Relaxed surfaces of BaTaF6 (R-3)

Miller indices refer to the conventional cell with roughly a = 7.5 Å, c = 7.2 Å. A slab's termination, or an adsorbate's site, needn't be the most stable one. Unless it was free, the lattice is the bulk crystal's, which may come from another functional.

A (11-20) slab (6 Ba, 36 F and 6 Ta atoms), relaxed in r2SCAN:
48
Lattice="6.4795 0 0 -2.3225 9.6758 0 0 0 26.4794" pbc="T T F"
F 1.737 1.092 8.107
F 0.574 5.93 8.108
F 2.857 4.03 8.384
F 1.695 8.867 8.383
F 4.488 2.047 9.214
F 3.326 6.886 9.217
Ta 2.512 2.387 9.36
Ta 1.351 7.225 9.361
F 0.593 2.901 9.475
F -0.569 7.74 9.476
Ba 5.144 4.819 9.585
Ba 3.981 9.657 9.583
F 2.428 0.852 10.6
F 1.268 5.69 10.6
F 3.168 3.526 10.919
F 2.005 8.366 10.919
F 5.369 1.233 11.744
F 4.207 6.068 11.746
F -0.45 3.928 11.978
F -1.616 8.764 11.977
F 1.298 1.912 12.918
F 0.138 6.752 12.917
Ba 3.241 0 13.239
Ta -0.581 2.419 13.24
Ba 2.078 4.838 13.241
Ta -1.742 7.257 13.24
F 4.02 2.926 13.561
F 2.857 7.762 13.562
F 5.769 0.91 14.501
F 4.612 5.749 14.503
F -0.05 3.605 14.736
F -1.212 8.446 14.734
F 2.15 1.312 15.56
F 0.991 6.148 15.56
F 2.891 3.985 15.879
F 1.728 8.824 15.88
Ba 0.174 0.019 16.894
Ba -0.986 4.856 16.897
F 4.726 1.937 17.004
F 3.564 6.774 17.004
Ta 2.806 2.45 17.119
Ta 1.645 7.288 17.119
F 0.831 2.791 17.265
F -0.33 7.628 17.263
F 2.462 0.808 18.095
F 1.301 5.646 18.096
F 3.581 3.746 18.372
F 2.421 8.583 18.372

A (11-20) slab with H added as an adsorbate (6 Ba, 36 F, 1 H and 6 Ta atoms, net moment 1 μB), relaxed in r2SCAN with the first 26 atoms held:
49
Lattice="6.4795 0 0 -2.3225 9.6758 0 0 0 26.4794" pbc="T T F"
F 1.737 1.092 6.857
F 0.574 5.93 6.858
F 2.857 4.03 7.134
F 1.695 8.867 7.133
F 4.488 2.047 7.964
F 3.326 6.886 7.967
Ta 2.512 2.387 8.11
Ta 1.351 7.225 8.111
F 0.593 2.901 8.225
F -0.569 7.74 8.226
Ba 5.144 4.819 8.335
Ba 3.981 9.657 8.333
F 1.268 5.69 9.35
F 2.428 0.852 9.35
F 3.168 3.526 9.669
F 2.005 8.366 9.669
F 5.369 1.233 10.494
F 4.207 6.068 10.496
F -0.45 3.928 10.728
F -1.616 8.764 10.727
F 1.298 1.912 11.668
F 0.138 6.752 11.667
Ba 3.241 0 11.989
Ta -0.581 2.419 11.99
Ba 2.078 4.838 11.991
Ta -1.742 7.257 11.99
F 4.025 2.935 12.293
F 2.865 7.784 12.328
F 5.731 0.902 13.244
F 4.632 5.772 13.277
F -0.032 3.621 13.471
F -1.198 8.473 13.451
F 2.209 1.262 14.264
F 1.148 6.2 14.47
F 2.923 3.914 14.595
F 1.756 8.722 14.854
Ba 0.179 0.01 15.601
Ba -0.988 4.813 15.636
F 4.76 1.921 15.73
Ta 2.829 2.4 15.849
F 3.4 6.633 15.849
F -0.378 7.541 15.877
F 0.847 2.706 15.963
Ta 1.569 7.276 16.184
F 2.514 0.74 16.801
F 1.274 5.473 16.839
F 3.588 3.693 17.108
F 2.665 8.552 17.183
H 0.835 7.489 17.753

A (11-20) slab with H added as an adsorbate (6 Ba, 36 F, 1 H and 6 Ta atoms, net moment 1 μB), relaxed in r2SCAN with the first 26 atoms held:
49
Lattice="6.4795 0 0 -2.3225 9.6758 0 0 0 26.4794" pbc="T T F"
F 1.737 1.092 6.857
F 0.574 5.93 6.858
F 2.857 4.03 7.134
F 1.695 8.867 7.133
F 4.488 2.047 7.964
F 3.326 6.886 7.967
Ta 2.512 2.387 8.11
Ta 1.351 7.225 8.111
F 0.593 2.901 8.225
F -0.569 7.74 8.226
Ba 5.144 4.819 8.335
Ba 3.981 9.657 8.333
F 1.268 5.69 9.35
F 2.428 0.852 9.35
F 3.168 3.526 9.669
F 2.005 8.366 9.669
F 5.369 1.233 10.494
F 4.207 6.068 10.496
F -0.45 3.928 10.728
F -1.616 8.764 10.727
F 1.298 1.912 11.668
F 0.138 6.752 11.667
Ba 3.241 0 11.989
Ta -0.581 2.419 11.99
Ba 2.078 4.838 11.991
Ta -1.742 7.257 11.99
F 4.011 2.891 12.273
F 2.846 7.73 12.278
F 5.731 0.859 13.205
F 4.627 5.688 13.187
F -0.079 3.556 13.526
F -1.265 8.384 13.531
F 2.082 1.256 14.358
F 2.845 3.936 14.474
F 0.972 6.078 14.596
F 1.607 8.629 14.599
F 3.29 6.982 15.38
F 4.408 2.1 15.504
Ba 6.355 0.01 15.606
Ba 5.166 4.819 15.604
Ta 2.46 2.499 15.861
Ta 1.452 7.266 16.113
F 0.549 2.949 16.204
F -0.407 7.899 16.225
F 1.927 0.977 16.959
F 3.042 3.921 17.035
F 1.916 8.917 17.019
F 0.556 5.813 17.059
H 2.481 6.788 17.446
